Relaxed crystal structures

BiAuTe (P213), relaxed in r2SCAN:
{"group": "P2_13", "cell": {"a": 6.966}, "sites": [["Au", "4a", -0.001, -0.001, -0.001], ["Bi", "4a", 0.627, 0.627, 0.627], ["Te", "4a", 0.3794, 0.3794, 0.3794]]}

AuBiSb (P213), relaxed in r2SCAN:
{"group": "P2_13", "cell": {"a": 6.855}, "sites": [["Au", "4a", -0.0102, -0.0102, -0.0102], ["Bi", "4a", 0.6285, 0.6285, 0.6285], ["Sb", "4a", 0.3775, 0.3775, 0.3775]]}

CoAu7Bi4Sb12 (R-3), relaxed in r2SCAN:
{"group": "R-3", "cell": {"a": 9.623, "c": 22.796}, "sites": [["Co", "3a", 0, 0, 0], ["Au", "3b", 0, 0, 0.5], ["Au", "9e", 0.5, 0, 0], ["Au", "9d", 0.5, 0, 0.5], ["Sb", "18f", 0.2314, -0.0046, 0.0583], ["Sb", "18f", 0.2497, -0.0042, 0.5624], ["Bi", "6c", 0, 0, 0.1849], ["Bi", "6c", 0, 0, 0.3159]]}

ReAu5Bi3Sb9 (P-3), relaxed in r2SCAN:
{"group": "P-3", "cell": {"a": 9.626, "c": 11.452}, "sites": [["Re", "2d", "1/3", "2/3", 0.6681], ["Au", "1a", 0, 0, 0], ["Au", "3e", 0.5, 0, 0], ["Au", "6g", 0.8343, 0.6664, 0.665], ["Bi", "2c", 0, 0, 0.3699], ["Bi", "2d", "1/3", "2/3", 0.0348], ["Bi", "2d", "1/3", "2/3", 0.296], ["Sb", "6g", 0.2526, 0.0047, 0.125], ["Sb", "6g", 0.5759, 0.6721, 0.7877], ["Sb", "6g", 0.0947, 0.6605, 0.546]]}

ReAu5Bi3Sb3As6 (P-3), relaxed in r2SCAN:
{"group": "P-3", "cell": {"a": 9.358, "c": 10.976}, "sites": [["Re", "2d", "1/3", "2/3", 0.6642], ["Au", "1a", 0, 0, 0], ["Au", "3e", 0.5, 0, 0], ["Au", "6g", 0.8278, 0.6608, 0.6541], ["Bi", "2c", 0, 0, 0.3682], ["Bi", "2d", "1/3", "2/3", 0.0169], ["Bi", "2d", "1/3", "2/3", 0.2874], ["Sb", "6g", 0.2601, 0.0154, 0.1342], ["As", "6g", 0.5734, 0.6763, 0.7777], ["As", "6g", 0.0914, 0.644, 0.5421]]}

ReAu5Bi6Sb6 (P-3), relaxed in r2SCAN:
{"group": "P-3", "cell": {"a": 9.563, "c": 11.994}, "sites": [["Re", "2d", "1/3", "2/3", 0.6647], ["Au", "1a", 0, 0, 0], ["Au", "3e", 0.5, 0, 0], ["Au", "6g", 0.8398, 0.6694, 0.6731], ["Sb", "2c", 0, 0, 0.3776], ["Sb", "2d", "1/3", "2/3", 0.0466], ["Sb", "2d", "1/3", "2/3", 0.2878], ["Sb", "6g", 0.2482, -0.0045, 0.1211], ["Bi", "6g", 0.5733, 0.671, 0.7912], ["Bi", "6g", 0.0999, 0.6725, 0.5418]]}

CoAu7Bi6Sb10 (R-3), relaxed in r2SCAN:
{"group": "R-3", "cell": {"a": 9.511, "c": 23.632}, "sites": [["Co", "3a", 0, 0, 0], ["Au", "3b", 0, 0, 0.5], ["Au", "9e", 0.5, 0, 0], ["Au", "9d", 0.5, 0, 0.5], ["Bi", "18f", 0.2296, -0.005, 0.0598], ["Sb", "18f", 0.2554, 0.0089, 0.5622], ["Sb", "6c", 0, 0, 0.1898], ["Sb", "6c", 0, 0, 0.3119]]}

ReAu11Bi6Sb12Te6 (P-3), relaxed in r2SCAN:
{"group": "P-3", "cell": {"a": 9.704, "c": 11.675}, "sites": [["Re", "1a", 0, 0, 0], ["Au", "2d", "1/3", "2/3", 0.6719], ["Au", "3e", 0.5, 0, 0], ["Au", "6g", 0.8295, 0.6663, 0.6631], ["Bi", "2c", 0, 0, 0.3724], ["Bi", "2d", "1/3", "2/3", 0.0386], ["Bi", "2d", "1/3", "2/3", 0.2958], ["Te", "6g", 0.2404, 0.0167, 0.1248], ["Sb", "6g", 0.5826, 0.6604, 0.7918], ["Sb", "6g", 0.0797, 0.6613, 0.5443]]}

FeAu6HgBi4Sb12 (R-3), relaxed in r2SCAN:
{"group": "R-3", "cell": {"a": 9.748, "c": 22.958}, "sites": [["Fe", "3a", 0, 0, 0], ["Hg", "3b", 0, 0, 0.5], ["Au", "9e", 0.5, 0, 0], ["Au", "9d", 0.5, 0, 0.5], ["Sb", "18f", 0.241, -0.0042, 0.0599], ["Sb", "18f", 0.2566, -0.0066, 0.5644], ["Bi", "6c", 0, 0, 0.184], ["Bi", "6c", 0, 0, 0.3154]]}

AuSbTe (P213), relaxed in r2SCAN:
{"group": "P2_13", "cell": {"a": 6.863}, "sites": [["Au", "4a", 0.0108, 0.0108, 0.0108], ["Sb", "4a", 0.6199, 0.6199, 0.6199], ["Te", "4a", 0.3799, 0.3799, 0.3799]]}

ReAu11Bi6Sb12Te6 (P-3), relaxed in r2SCAN:
{"group": "P-3", "cell": {"a": 9.553, "c": 12.024}, "sites": [["Re", "1a", 0, 0, 0], ["Au", "2d", "1/3", "2/3", 0.6576], ["Au", "3e", 0.5, 0, 0], ["Au", "6g", 0.836, 0.6671, 0.6601], ["Sb", "2c", 0, 0, 0.3806], ["Sb", "2d", "1/3", "2/3", 0.0443], ["Sb", "2d", "1/3", "2/3", 0.2851], ["Te", "6g", 0.2363, 0.0042, 0.124], ["Bi", "6g", 0.5803, 0.6608, 0.7888], ["Sb", "6g", 0.0817, 0.6636, 0.5394]]}

ReAu11Bi6Sb12Te6 (P3), relaxed in r2SCAN:
{"group": "P3", "cell": {"a": 9.71, "c": 11.659}, "sites": [["Re", "1a", 0, 0, -0.0002], ["Au", "1b", "1/3", "2/3", 0.6811], ["Au", "1c", "2/3", "1/3", 0.3181], ["Au", "3d", 0.504, 0.0025, 0], ["Au", "3d", 0.8331, 0.6719, 0.6812], ["Au", "3d", 0.168, 0.3355, 0.322], ["Sb", "3d", 0.2423, 0.0098, 0.1182], ["Sb", "3d", 0.7573, 0.9876, 0.8834], ["Sb", "3d", 0.5818, 0.6679, 0.7982], ["Sb", "3d", 0.4157, 0.3316, 0.2045], ["Bi", "3d", 0.083, 0.6664, 0.5461], ["Te", "3d", 0.9177, 0.3323, 0.4613], ["Bi", "1a", 0, 0, 0.3637], ["Te", "1a", 0, 0, 0.6182], ["Bi", "1b", "1/3", "2/3", 0.042], ["Te", "1b", "1/3", "2/3", 0.2945], ["Bi", "1c", "2/3", "1/3", 0.7036], ["Te", "1c", "2/3", "1/3", 0.9565]]}
